Relaxed surfaces of YCu4P2 (P42/mnm)

Miller indices refer to the conventional cell with roughly a = 7.3 Å, c = 3.8 Å. A slab's termination, or an adsorbate's site, needn't be the most stable one. Unless it was free, the lattice is the bulk crystal's, which may come from another functional.

A (110) slab (16 Cu, 8 P and 4 Y atoms), relaxed in RPBE with the first 14 atoms held:
28
Lattice="3.8431 0 0 0 10.3608 0 0 0 24.3607" pbc="T T F"
Cu 0 2.21 6.651
Cu 0 8.15 6.651
P 0 0 7.287
Cu 1.922 3.851 7.328
Cu 1.922 6.51 7.328
P 0 5.18 7.927
Cu 1.922 1.283 8.037
Cu 1.922 9.078 8.037
Cu 0 3.007 8.98
Cu 0 7.354 8.98
Y 0 0 10.28
P 1.922 2.204 10.28
Y 1.922 5.18 10.28
P 1.922 8.157 10.28
Cu 0 3.013 11.568
Cu 0 7.348 11.568
Cu 1.922 1.318 12.46
P 0 5.18 12.495
Cu 1.922 9.043 12.46
P 0 0 13.289
Cu 1.922 3.851 13.285
Cu 1.922 6.51 13.285
Cu 0 2.221 14.293
Cu 0 8.14 14.293
Y 1.922 0 15.258
Y 0 5.18 15.352
P 1.922 2.962 15.513
P 1.922 7.399 15.513

A (110) slab (16 Cu, 8 P and 4 Y atoms), relaxed in RPBE with the first 14 atoms held:
28
Lattice="3.8431 0 0 0 10.3608 0 0 0 24.3607" pbc="T T F"
P 1.922 2.963 6.35
P 1.922 7.398 6.35
Y 0 5.18 6.515
Y 1.922 0 6.6
Cu 0 2.219 7.567
Cu 0 8.142 7.567
P 0 0 8.568
Cu 1.922 3.848 8.579
Cu 1.922 6.513 8.579
Cu 1.922 1.3 9.407
P 0 5.18 9.376
Cu 1.922 9.061 9.407
Cu 0 3.007 10.28
Cu 0 7.354 10.28
P 1.922 2.195 11.567
Y 1.922 5.18 11.604
P 1.922 8.165 11.567
Y 0 0 11.685
Cu 0 3.043 12.822
Cu 0 7.318 12.822
Cu 1.922 1.29 13.838
Cu 1.922 9.071 13.838
P 0 5.18 13.937
Cu 1.922 3.852 14.525
Cu 1.922 6.508 14.525
P 0 0 14.609
Cu 0 2.236 15.176
Cu 0 8.125 15.176

A (110) slab with H added as an adsorbate (32 Cu, 1 H, 16 P and 8 Y atoms), relaxed in RPBE with the first 28 atoms held:
57
Lattice="7.6862 0 0 0 10.3608 0 0 0 24.3607" pbc="T T F"
Cu 0 2.21 6.651
Cu 3.843 2.21 6.651
Cu 0 8.15 6.651
Cu 3.843 8.15 6.651
P 0 0 7.287
P 3.843 0 7.287
Cu 1.922 3.851 7.328
Cu 5.765 3.851 7.328
Cu 1.922 6.51 7.328
Cu 5.765 6.51 7.328
P 0 5.18 7.927
P 3.843 5.18 7.927
Cu 1.922 1.283 8.037
Cu 5.765 1.283 8.037
Cu 1.922 9.078 8.037
Cu 5.765 9.078 8.037
Cu 0 3.007 8.98
Cu 3.843 3.007 8.98
Cu 0 7.354 8.98
Cu 3.843 7.354 8.98
Y 0 0 10.28
Y 3.843 0 10.28
P 1.922 2.204 10.28
P 5.765 2.204 10.28
Y 1.922 5.18 10.28
Y 5.765 5.18 10.28
P 1.922 8.157 10.28
P 5.765 8.157 10.28
Cu 0 3.001 11.555
Cu 3.843 3 11.56
Cu 0 7.36 11.555
Cu 3.843 7.361 11.56
Cu 1.944 1.304 12.479
Cu 5.743 1.304 12.479
P 0 5.18 12.472
P 3.843 5.18 12.469
Cu 1.944 9.057 12.478
Cu 5.743 9.057 12.478
Cu 1.933 3.858 13.244
Cu 5.753 3.858 13.244
Cu 1.933 6.503 13.244
Cu 5.753 6.503 13.244
P 0 0 13.255
P 3.843 0 13.342
Cu 0 2.267 14.203
Cu 0 8.094 14.203
Cu 3.843 2.173 14.35
Cu 3.843 8.188 14.35
Y 0 5.18 15.328
Y 3.843 5.18 15.327
Y 1.775 0 15.37
Y 5.912 0 15.37
P 1.912 2.993 15.459
P 5.774 2.993 15.459
P 1.912 7.367 15.459
P 5.774 7.367 15.459
H 0 0 16.597
